Relaxed surfaces of Zr2InN (P63/mmc)

Miller indices refer to the conventional cell with roughly a = 3.3 Å, c = 14.9 Å. A slab's termination, or an adsorbate's site, needn't be the most stable one. Unless it was free, the lattice is the bulk crystal's, which may come from another functional.

A (0001) slab with H added as an adsorbate (HIn6N6Zr12), relaxed in RPBE with the first 15 atoms held:
25
Lattice="0 5.7465 0 -4.9766 2.8732 0 0 0 27.5793" pbc="T T F"
In -1.659 0.958 6.194
In -3.318 3.831 6.194
In 0 3.831 6.194
Zr -3.318 1.915 8.763
Zr 0 1.915 8.763
Zr -1.659 4.789 8.763
N 0 0 10.025
N -1.659 2.873 10.025
N -3.318 5.746 10.025
Zr -1.659 0.958 11.28
Zr -3.318 3.831 11.28
Zr 0 3.831 11.28
In -3.318 1.915 13.8
In 0 1.915 13.8
In -1.659 4.789 13.8
Zr -1.655 0.955 16.303
Zr -3.313 3.829 16.332
Zr -4.972 6.702 16.332
N -0.018 0.011 17.555
N -1.654 2.844 17.555
N -3.29 5.757 17.555
Zr -3.311 1.911 18.784
Zr -4.974 4.785 18.784
Zr -1.654 4.789 18.784
H -1.654 0.955 19.77

A (0001) slab with H added as an adsorbate (HIn6N6Zr12), relaxed in RPBE with the first 15 atoms held:
25
Lattice="0 5.7465 0 -4.9766 2.8732 0 0 0 27.5793" pbc="T T F"
In -1.659 0.958 6.194
In -3.318 3.831 6.194
In 0 3.831 6.194
Zr -3.318 1.915 8.763
Zr 0 1.915 8.763
Zr -1.659 4.789 8.763
N 0 0 10.025
N -1.659 2.873 10.025
N -3.318 5.746 10.025
Zr -1.659 0.958 11.28
Zr -3.318 3.831 11.28
Zr 0 3.831 11.28
In -3.318 1.915 13.8
In 0 1.915 13.8
In -1.659 4.789 13.8
Zr -1.664 0.961 16.32
Zr -3.297 3.834 16.319
Zr -4.969 6.685 16.319
N -4.969 2.869 17.484
N -1.651 2.869 17.577
N -3.31 5.742 17.577
Zr -3.354 1.936 18.804
Zr -4.969 4.733 18.804
Zr -1.607 4.81 18.804
H -4.968 2.868 19.978
